Relaxed structures from a DFT study of CHCCHCCCH adsorbed on Ru(10-11)

They can include metastable forms and reference structures, such as a clean host or a free molecule. Learned potentials proposed many of the starting structures, and made any amorphous part.

A slab (C6H3Ru56), relaxed in rev-vdW-DF2 with the first 28 atoms held:
65
Lattice="9.7555 0 0 -4.8777 9.4871 0 0 0 22.5" pbc="T T F"
Ru 3.493 0 6
Ru 8.371 1.355 6
Ru 3.493 2.711 6
Ru -1.385 4.066 6
Ru 3.493 5.421 6
Ru -1.385 6.777 6
Ru 3.493 8.132 6
Ru 0.866 0 6.343
Ru 5.743 1.355 6.343
Ru 0.866 2.711 6.343
Ru 5.744 4.066 6.343
Ru 0.866 5.421 6.343
Ru 5.744 6.777 6.343
Ru 0.866 8.132 6.343
Ru 7.241 0 8.058
Ru 2.363 1.355 8.058
Ru 7.241 2.711 8.058
Ru 2.363 4.066 8.058
Ru -2.515 5.421 8.058
Ru 2.363 6.777 8.058
Ru -2.515 8.132 8.058
Ru 4.614 0 8.401
Ru -0.264 1.355 8.401
Ru 4.614 2.711 8.401
Ru -0.264 4.066 8.401
Ru 4.614 5.421 8.401
Ru -0.264 6.777 8.401
Ru 4.614 8.132 8.401
Ru 6.115 1.35 10.115
Ru 1.232 2.714 10.129
Ru 6.1 4.056 10.149
Ru 6.124 6.789 10.144
Ru 1.233 8.143 10.115
Ru 1.219 0.006 10.155
Ru 1.234 5.423 10.172
Ru 8.363 0.007 10.49
Ru 3.481 1.365 10.487
Ru -1.398 2.721 10.475
Ru 3.463 4.07 10.481
Ru -1.393 5.427 10.488
Ru 3.485 6.774 10.473
Ru -1.388 8.134 10.483
Ru 5.007 0 12.133
Ru 0.136 1.368 12.144
Ru 5.011 8.143 12.14
Ru 4.964 2.693 12.189
Ru 0.115 4.111 12.191
Ru 5.055 5.442 12.153
Ru 0.166 6.749 12.206
Ru 2.346 0.021 12.431
Ru 7.214 1.331 12.407
Ru 2.338 8.134 12.406
Ru 2.324 2.674 12.503
Ru 7.263 3.981 12.492
Ru 2.421 5.476 12.525
Ru -2.497 6.891 12.491
C 4.481 4.002 13.736
C -1.817 5.464 13.825
C -0.388 5.476 13.795
C 3.072 4.04 13.908
C 5.693 4.635 13.957
C 6.955 4.724 14.585
H 0.196 5.447 14.727
H 2.6 4.088 14.904
H 7.206 4.136 15.476

A slab (C6H3Ru56), relaxed in rev-vdW-DF2 with the first 28 atoms held:
65
Lattice="9.7555 0 0 -4.8777 9.4871 0 0 0 22.5" pbc="T T F"
Ru 3.493 0 6
Ru 8.371 1.355 6
Ru 3.493 2.711 6
Ru -1.385 4.066 6
Ru 3.493 5.421 6
Ru -1.385 6.777 6
Ru 3.493 8.132 6
Ru 0.866 0 6.343
Ru 5.743 1.355 6.343
Ru 0.866 2.711 6.343
Ru 5.744 4.066 6.343
Ru 0.866 5.421 6.343
Ru 5.744 6.777 6.343
Ru 0.866 8.132 6.343
Ru 7.241 0 8.058
Ru 2.363 1.355 8.058
Ru 7.241 2.711 8.058
Ru 2.363 4.066 8.058
Ru -2.515 5.421 8.058
Ru 2.363 6.777 8.058
Ru -2.515 8.132 8.058
Ru 4.614 0 8.401
Ru -0.264 1.355 8.401
Ru 4.614 2.711 8.401
Ru -0.264 4.066 8.401
Ru 4.614 5.421 8.401
Ru -0.264 6.777 8.401
Ru 4.614 8.132 8.401
Ru 6.097 1.36 10.148
Ru 1.212 2.714 10.149
Ru 6.111 4.077 10.123
Ru 1.234 5.425 10.149
Ru 1.239 8.141 10.149
Ru 1.235 0.006 10.161
Ru 6.121 6.772 10.187
Ru 3.469 1.378 10.469
Ru 8.344 2.704 10.48
Ru 3.491 4.08 10.477
Ru -1.385 5.408 10.451
Ru 3.499 6.787 10.48
Ru -1.387 8.139 10.467
Ru 3.506 9.479 10.489
Ru 5.007 0.053 12.124
Ru 0.122 1.37 12.134
Ru 5.003 2.727 12.139
Ru 0.059 4.035 12.139
Ru 4.972 5.452 12.242
Ru 0.168 6.761 12.158
Ru 5.02 8.171 12.234
Ru 7.212 1.397 12.421
Ru 2.336 2.703 12.414
Ru 7.187 4.102 12.414
Ru 2.415 0.113 12.512
Ru 2.297 5.271 12.454
Ru -2.423 6.743 12.535
Ru 2.319 8.248 12.471
C 2.832 6.724 13.747
C 4.242 6.726 13.764
C 1.441 6.769 13.914
C -3.354 7.743 14.021
C -2.094 8.302 14.039
C 5.064 7.684 14.444
H -1.351 8.312 14.839
H 0.916 6.744 14.876
H 4.653 8.376 15.189

A slab (C6H3Ru56), relaxed in rev-vdW-DF2 with the first 28 atoms held:
65
Lattice="9.7555 0 0 -4.8777 9.4871 0 0 0 22.5" pbc="T T F"
Ru 3.493 0 6
Ru 8.371 1.355 6
Ru 3.493 2.711 6
Ru -1.385 4.066 6
Ru 3.493 5.421 6
Ru -1.385 6.777 6
Ru 3.493 8.132 6
Ru 0.866 0 6.343
Ru 5.743 1.355 6.343
Ru 0.866 2.711 6.343
Ru 5.744 4.066 6.343
Ru 0.866 5.421 6.343
Ru 5.744 6.777 6.343
Ru 0.866 8.132 6.343
Ru 7.241 0 8.058
Ru 2.363 1.355 8.058
Ru 7.241 2.711 8.058
Ru 2.363 4.066 8.058
Ru -2.515 5.421 8.058
Ru 2.363 6.777 8.058
Ru -2.515 8.132 8.058
Ru 4.614 0 8.401
Ru -0.264 1.355 8.401
Ru 4.614 2.711 8.401
Ru -0.264 4.066 8.401
Ru 4.614 5.421 8.401
Ru -0.264 6.777 8.401
Ru 4.614 8.132 8.401
Ru 1.226 -0.001 10.119
Ru 6.123 1.355 10.108
Ru 6.113 6.799 10.133
Ru 1.215 2.709 10.163
Ru 6.123 4.066 10.167
Ru 1.226 5.425 10.164
Ru 1.208 8.136 10.151
Ru 8.367 0.011 10.498
Ru 3.478 1.365 10.474
Ru 8.356 2.703 10.46
Ru 3.466 4.067 10.471
Ru -1.408 5.427 10.486
Ru 3.481 6.777 10.481
Ru -1.4 8.14 10.502
Ru 4.999 0.012 12.142
Ru 5.043 5.468 12.149
Ru 0.142 6.784 12.149
Ru 4.997 8.14 12.138
Ru 0.063 1.358 12.217
Ru 4.999 2.718 12.184
Ru 0.122 4.059 12.217
Ru 7.172 1.354 12.413
Ru -2.51 6.853 12.43
Ru 2.334 8.154 12.424
Ru -2.55 9.485 12.401
Ru 2.398 2.639 12.492
Ru 7.222 4.099 12.547
Ru 2.382 5.535 12.497
C 4.563 4.064 13.714
C -0.283 2.556 13.86
C 3.14 4.144 13.852
C 0.924 3.236 13.953
C 5.806 4.656 13.983
H -1.062 2.532 14.633
C 2.186 3.362 14.591
H 6.07 5.189 14.908
H 2.458 2.748 15.458

A slab (C6H3Ru56), relaxed in rev-vdW-DF2 with the first 28 atoms held:
65
Lattice="9.7555 0 0 -4.8777 9.4871 0 0 0 22.5" pbc="T T F"
Ru 3.493 0 6
Ru 8.371 1.355 6
Ru 3.493 2.711 6
Ru -1.385 4.066 6
Ru 3.493 5.421 6
Ru -1.385 6.777 6
Ru 3.493 8.132 6
Ru 0.866 0 6.343
Ru 5.743 1.355 6.343
Ru 0.866 2.711 6.343
Ru 5.744 4.066 6.343
Ru 0.866 5.421 6.343
Ru 5.744 6.777 6.343
Ru 0.866 8.132 6.343
Ru 7.241 0 8.058
Ru 2.363 1.355 8.058
Ru 7.241 2.711 8.058
Ru 2.363 4.066 8.058
Ru -2.515 5.421 8.058
Ru 2.363 6.777 8.058
Ru -2.515 8.132 8.058
Ru 4.614 0 8.401
Ru -0.264 1.355 8.401
Ru 4.614 2.711 8.401
Ru -0.264 4.066 8.401
Ru 4.614 5.421 8.401
Ru -0.264 6.777 8.401
Ru 4.614 8.132 8.401
Ru 1.212 0.005 10.104
Ru 1.227 2.706 10.129
Ru 6.094 4.084 10.089
Ru 1.23 5.413 10.139
Ru 6.082 6.777 10.099
Ru 1.236 8.118 10.117
Ru 6.115 1.391 10.155
Ru 8.347 0.009 10.465
Ru 3.467 1.364 10.486
Ru -1.395 2.748 10.505
Ru 3.481 4.043 10.499
Ru -1.404 5.428 10.513
Ru 3.459 6.77 10.467
Ru -1.408 8.134 10.487
Ru 5.065 0.026 12.112
Ru 0.156 1.334 12.138
Ru 5.025 5.43 12.129
Ru 4.995 8.128 12.125
Ru 5.001 2.699 12.241
Ru 0.117 4.081 12.242
Ru 0.117 6.832 12.243
Ru 7.286 1.346 12.432
Ru 2.376 5.44 12.423
Ru 2.381 8.142 12.419
Ru 2.296 0.002 12.518
Ru 2.371 2.77 12.499
Ru 7.217 4.029 12.536
Ru -2.551 6.786 12.49
C 3.954 0.378 13.763
C 3.762 1.796 13.805
C -1.065 4.649 13.927
C -1.104 6.05 13.858
C -1.005 7.411 13.905
C -1.428 8.694 14.422
H 3.695 2.321 14.778
H -0.953 4.113 14.879
H -2.012 8.737 15.351

A slab (C6H3Ru56), relaxed in rev-vdW-DF2 with the first 28 atoms held:
65
Lattice="9.7555 0 0 -4.8777 9.4871 0 0 0 22.5" pbc="T T F"
Ru 3.493 0 6
Ru 8.371 1.355 6
Ru 3.493 2.711 6
Ru -1.385 4.066 6
Ru 3.493 5.421 6
Ru -1.385 6.777 6
Ru 3.493 8.132 6
Ru 0.866 0 6.343
Ru 5.743 1.355 6.343
Ru 0.866 2.711 6.343
Ru 5.744 4.066 6.343
Ru 0.866 5.421 6.343
Ru 5.744 6.777 6.343
Ru 0.866 8.132 6.343
Ru 7.241 0 8.058
Ru 2.363 1.355 8.058
Ru 7.241 2.711 8.058
Ru 2.363 4.066 8.058
Ru -2.515 5.421 8.058
Ru 2.363 6.777 8.058
Ru -2.515 8.132 8.058
Ru 4.614 0 8.401
Ru -0.264 1.355 8.401
Ru 4.614 2.711 8.401
Ru -0.264 4.066 8.401
Ru 4.614 5.421 8.401
Ru -0.264 6.777 8.401
Ru 4.614 8.132 8.401
Ru 1.226 2.72 10.12
Ru 6.099 4.077 10.149
Ru 1.242 5.429 10.117
Ru 6.111 6.769 10.137
Ru 1.229 8.129 10.145
Ru 1.247 0.015 10.179
Ru 6.106 1.348 10.153
Ru 3.483 1.397 10.425
Ru 8.353 2.701 10.484
Ru 3.472 4.076 10.483
Ru -1.385 5.433 10.491
Ru 3.496 6.802 10.49
Ru -1.4 8.118 10.464
Ru 3.493 9.482 10.501
Ru 5.006 0.024 12.102
Ru 4.986 2.713 12.128
Ru 0.139 4.071 12.137
Ru 4.993 5.406 12.139
Ru 0.085 1.337 12.241
Ru 5.028 8.119 12.219
Ru 0.151 6.801 12.251
Ru 2.311 2.704 12.402
Ru 7.216 4.051 12.42
Ru 2.345 5.428 12.417
Ru 2.433 0.091 12.495
Ru 7.175 1.464 12.498
Ru -2.512 6.653 12.499
Ru 2.347 8.099 12.491
C 4.279 9.486 13.744
C 7.745 0.086 13.896
C -0.909 7.207 13.946
C -1.968 8.123 13.915
C -3.239 8.617 14.06
C 5.164 8.597 14.449
H 7.243 0.043 14.876
H -0.667 6.655 14.866
H 4.784 7.905 15.211
